Relaxed point defects in GaAl3As4 (P63mc)

Each is one defect in a periodic cell, named by the atoms that it adds and removes. Nearby atoms may have rearranged, and its site needn't be the most stable one. Unless it was free, the lattice is the bulk crystal's, which may come from another functional.

Ge in place of one As atom (Al36As47Ga12Ge, charge -1), relaxed in r2SCAN:
96
Lattice="0 0 -13.1722 0 -13.8713 0 -12.0129 -6.9357 0" pbc="T T T"
Al -10.002 -19.64 -13.162
Al -8.012 -16.192 -13.16
Al -6.005 -12.719 -13.169
Al -2.006 -12.713 -13.169
Al -12.007 -9.242 -13.169
Ga -7.993 -9.241 -13.154
Al -4.018 -9.239 -13.166
Ga -0.003 -9.243 -13.161
Al -2.009 -5.767 -13.163
Ga -4.003 -2.326 -13.157
Al -6.012 -5.777 -13.144
As -10.017 -19.637 -10.703
As -8.023 -16.182 -10.7
As -10.005 -12.72 -10.709
As -6.004 -12.723 -10.705
As -2 -12.717 -10.706
As -8.009 -9.264 -10.69
As -4.012 -9.254 -10.702
As -12.01 -9.242 -10.704
As -0.004 -9.25 -10.694
Ge -5.988 -5.789 -10.718
As -1.99 -5.768 -10.699
As -3.989 -2.308 -10.693
Al -12.012 -18.503 -9.883
Al -10.011 -15.031 -9.885
Al -6.006 -15.047 -9.89
Ga -12.002 -11.566 -9.88
Al -8.008 -11.567 -9.883
Ga -3.998 -11.563 -9.879
Al -10 -8.084 -9.891
Al -6.013 -8.064 -9.884
Al -2.009 -8.09 -9.889
Ga -7.939 -4.669 -9.903
Al -4.03 -4.641 -9.885
Al -2.003 -1.155 -9.881
As -8.02 -18.485 -7.41
As -10.013 -15.025 -7.414
As -6.008 -15.033 -7.416
As -1.999 -15.022 -7.41
As -12.011 -11.556 -7.407
As -8.009 -11.565 -7.412
As -4.006 -11.561 -7.405
As -0.005 -11.564 -7.412
As -10.007 -8.089 -7.418
As -6.009 -8.1 -7.404
As -2.007 -8.085 -7.416
As -3.994 -4.625 -7.404
Al -10.002 -19.642 -6.589
Al -8.013 -16.19 -6.584
Al -10.015 -12.713 -6.585
Al -6.005 -12.72 -6.588
Al -2.008 -12.711 -6.58
Al -12.008 -9.242 -6.588
Ga -8.005 -9.244 -6.572
Al -4.011 -9.245 -6.586
Ga -0.006 -9.243 -6.582
Al -6.018 -5.772 -6.599
Al -2.001 -5.772 -6.579
Ga -4.003 -2.317 -6.576
As -8.007 -16.174 -4.12
As -4.004 -16.181 -4.113
As -10.011 -12.719 -4.12
As -6.006 -12.719 -4.12
As -2.004 -12.718 -4.113
As -8.014 -9.254 -4.107
As 0.001 -9.252 -4.111
As -4 -9.245 -4.122
As -10.016 -5.786 -4.126
As -6.011 -5.78 -4.128
As -1.997 -5.787 -4.116
As 0 -2.308 -4.119
Al -12.01 -18.502 -3.291
Ga -8.015 -18.496 -3.285
Al -10.012 -15.034 -3.291
Al -6.002 -15.033 -3.285
Ga -12.011 -11.564 -3.28
Al -8.008 -11.565 -3.29
Ga -4.005 -11.561 -3.279
Al -10.007 -8.095 -3.285
Al -6.009 -8.099 -3.3
Al -1.997 -8.099 -3.285
Al -4.002 -4.627 -3.3
Al -2.005 -1.163 -3.288
As -6.006 -8.089 -0.852
As -4.004 -4.631 -0.851
As -8.008 -18.493 -0.835
As -10.01 -15.026 -0.83
As -6.007 -15.033 -0.823
As -8.008 -11.564 -0.828
As -4.006 -11.557 -0.816
As -0.003 -11.563 -0.828
As -10.003 -8.089 -0.824
As -2.006 -8.087 -0.823
As -0.001 -4.621 -0.817
As -2 -1.156 -0.826
Al -10.014 -12.713 0.001

Ge in place of one As atom (Al36As47Ga12Ge, charge +1), relaxed in r2SCAN:
96
Lattice="0 0 -13.1722 0 -13.8713 0 -12.0129 -6.9357 0" pbc="T T T"
Ga -7.998 -9.27 -13.17
Ge -6.014 -5.825 -10.756
As -8.015 -16.165 -10.719
As -4 -16.166 -10.718
As -10.035 -12.723 -10.719
As -6.006 -12.714 -10.719
As -1.983 -12.717 -10.721
As -8.019 -9.275 -10.712
As -4.009 -9.26 -10.72
As -0.003 -9.248 -10.714
As -9.964 -5.773 -10.715
As -2.042 -5.78 -10.722
As -0.002 -2.304 -10.72
Al -11.994 -18.483 -9.88
Al -10.027 -15.022 -9.875
Al -6.006 -15.013 -9.885
Al -1.997 -15.016 -9.877
Al -8.021 -11.566 -9.881
Ga -3.997 -11.555 -9.876
Al -9.995 -8.087 -9.882
Al -6.023 -8.094 -9.866
Al -2.018 -8.092 -9.884
Al -4.046 -4.577 -9.865
Ga -0.021 -4.608 -9.872
Ga -7.937 -4.582 -9.847
As -12.01 -18.513 -7.424
As -8.016 -18.489 -7.4
As -10.015 -15.041 -7.419
As -6.006 -15.037 -7.426
As -8.013 -11.582 -7.422
As -4.003 -11.574 -7.418
As -10.008 -8.108 -7.424
As -6.011 -8.12 -7.404
As -2.006 -8.109 -7.426
As -4.005 -4.626 -7.414
As -0.007 -4.634 -7.418
As -2.003 -1.169 -7.421
Al -8.005 -16.19 -6.579
Al -10.017 -12.732 -6.589
Al -6.004 -12.731 -6.591
Al -2.006 -12.731 -6.59
Ga -8.008 -9.273 -6.574
Al -4.006 -9.271 -6.586
Ga -0.002 -9.266 -6.581
Al -10.007 -5.802 -6.587
Al -6.013 -5.805 -6.589
Al -2.002 -5.802 -6.594
Ga -4.01 -2.322 -6.571
Al 0.001 -2.327 -6.59
As -8.008 -16.168 -4.126
As -4.006 -16.177 -4.119
As -10.019 -12.719 -4.129
As -6.007 -12.717 -4.13
As -2 -12.718 -4.13
As -8.017 -9.262 -4.12
As -3.999 -9.255 -4.13
As 0 -9.252 -4.122
As -10.014 -5.788 -4.131
As -6.011 -5.783 -4.131
As -2.001 -5.787 -4.137
As -0.002 -2.308 -4.131
Al -12.011 -18.495 -3.298
Ga -8.014 -18.484 -3.302
Al -10.018 -15.028 -3.298
Al -6.004 -15.024 -3.293
Al -8.012 -11.568 -3.298
Ga -4.003 -11.564 -3.289
Al -10.007 -8.096 -3.296
Al -6.01 -8.103 -3.32
Al -2.002 -8.096 -3.3
Al -4.002 -4.617 -3.316
Ga -0.005 -4.62 -3.292
Al -2.002 -1.155 -3.299
As -6.007 -8.117 -0.872
As -8.006 -4.635 -0.85
As -3.999 -4.635 -0.866
As -12.002 -18.515 -0.835
As -10.011 -15.044 -0.837
As -6.004 -15.042 -0.834
As -8.011 -11.583 -0.837
As -4 -11.578 -0.829
As -10.005 -8.109 -0.836
As -2.006 -8.11 -0.84
As -0.006 -4.641 -0.83
As -1.998 -1.171 -0.839
Al -8.006 -16.207 -0.008
Al -10.017 -12.736 -0.009
Al -6.003 -12.734 -0.007
Al -1.996 -12.734 -0.01
Al -12.009 -9.267 -0.01
Al -4.014 -9.271 -0.01
Ga -0.001 -9.265 -0.003
Al -9.99 -5.801 -0.005
Al -5.999 -5.812 -0.018
Al -2.012 -5.8 -0.013
Ga -4.001 -2.335 -0.006

Ge in place of one As atom (Al36As47Ga12Ge, atomic moments summing to 0.6 μB), relaxed in r2SCAN:
96
Lattice="0 0 -13.1722 0 -13.8713 0 -12.0129 -6.9357 0" pbc="T T T"
Al -8.009 -16.194 -13.169
Ga -7.997 -9.253 -13.163
Ga -0.001 -9.252 -13.167
Ga -4.001 -2.323 -13.17
As -8.013 -16.167 -10.707
As -3.997 -16.168 -10.708
As -10.028 -12.72 -10.714
As -6.003 -12.708 -10.712
As -1.982 -12.714 -10.709
As -8.008 -9.27 -10.702
As -4.013 -9.257 -10.716
As -12.01 -9.235 -10.711
As -0.003 -9.242 -10.703
As -9.979 -5.771 -10.71
Ge -6.007 -5.816 -10.74
As -2.024 -5.777 -10.713
Al -11.992 -18.485 -9.88
Al -10.016 -15.025 -9.879
Al -6.003 -15.019 -9.888
Al -1.999 -15.02 -9.88
Al -8.018 -11.566 -9.883
Ga -3.992 -11.557 -9.876
Al -9.991 -8.088 -9.885
Al -6.015 -8.078 -9.871
Al -2.017 -8.093 -9.885
Ga -7.937 -4.61 -9.86
Al -4.038 -4.594 -9.873
Ga -0.011 -4.612 -9.874
As -8.018 -18.481 -7.4
As -10.011 -15.03 -7.418
As -6.007 -15.03 -7.424
As -8.012 -11.573 -7.419
As -4.001 -11.568 -7.412
As 0 -11.565 -7.419
As -10.007 -8.097 -7.42
As -6.01 -8.107 -7.401
As -2.003 -8.096 -7.421
As -4 -4.622 -7.411
As -0.003 -4.622 -7.412
As -2.002 -1.157 -7.419
Al -8.007 -16.182 -6.579
Al -10.017 -12.72 -6.588
Al -6.004 -12.72 -6.59
Al -2.004 -12.719 -6.583
Ga -8.007 -9.259 -6.574
Al -4.007 -9.257 -6.591
Ga -0.002 -9.25 -6.579
Al -12.012 -9.247 -6.589
Al -10.007 -5.785 -6.589
Al -6.015 -5.786 -6.594
Al -2 -5.786 -6.588
Ga -4.008 -2.313 -6.576
As -8.008 -16.166 -4.12
As -4.004 -16.176 -4.118
As -10.012 -12.712 -4.125
As -6.005 -12.714 -4.125
As -2.002 -12.711 -4.119
As -8.014 -9.25 -4.115
As -3.998 -9.243 -4.133
As 0.001 -9.248 -4.114
As -10.013 -5.783 -4.13
As -6.008 -5.782 -4.131
As -1.999 -5.783 -4.128
As 0.001 -2.304 -4.124
Al -12.009 -18.495 -3.295
Ga -8.011 -18.487 -3.298
Al -10.014 -15.024 -3.296
Al -6.001 -15.026 -3.292
Al -2.003 -15.026 -3.297
Al -8.007 -11.559 -3.296
Ga -4.004 -11.555 -3.286
Al -10.006 -8.091 -3.29
Al -6.007 -8.099 -3.306
Al -1.999 -8.094 -3.294
Al -4.002 -4.619 -3.309
Ga 0 -4.621 -3.287
As -6.006 -8.1 -0.856
As -3.999 -4.627 -0.858
As -12.007 -18.505 -0.83
As -10.01 -15.032 -0.834
As -6.006 -15.035 -0.83
As -8.008 -11.571 -0.834
As -4.001 -11.568 -0.822
As -10.005 -8.097 -0.828
As -2.003 -8.096 -0.831
As -8.005 -4.623 -0.845
As -0.002 -4.628 -0.823
As -1.997 -1.158 -0.836
Al -10.014 -12.721 -0.006
Al -6.004 -12.723 -0.003
Al -2 -12.721 -0.001
Al -12.01 -9.251 -0.004
Al -4.013 -9.254 -0.007
Al -9.993 -5.783 -0.002
Al -6.002 -5.79 -0.001
Al -2.009 -5.781 -0.006
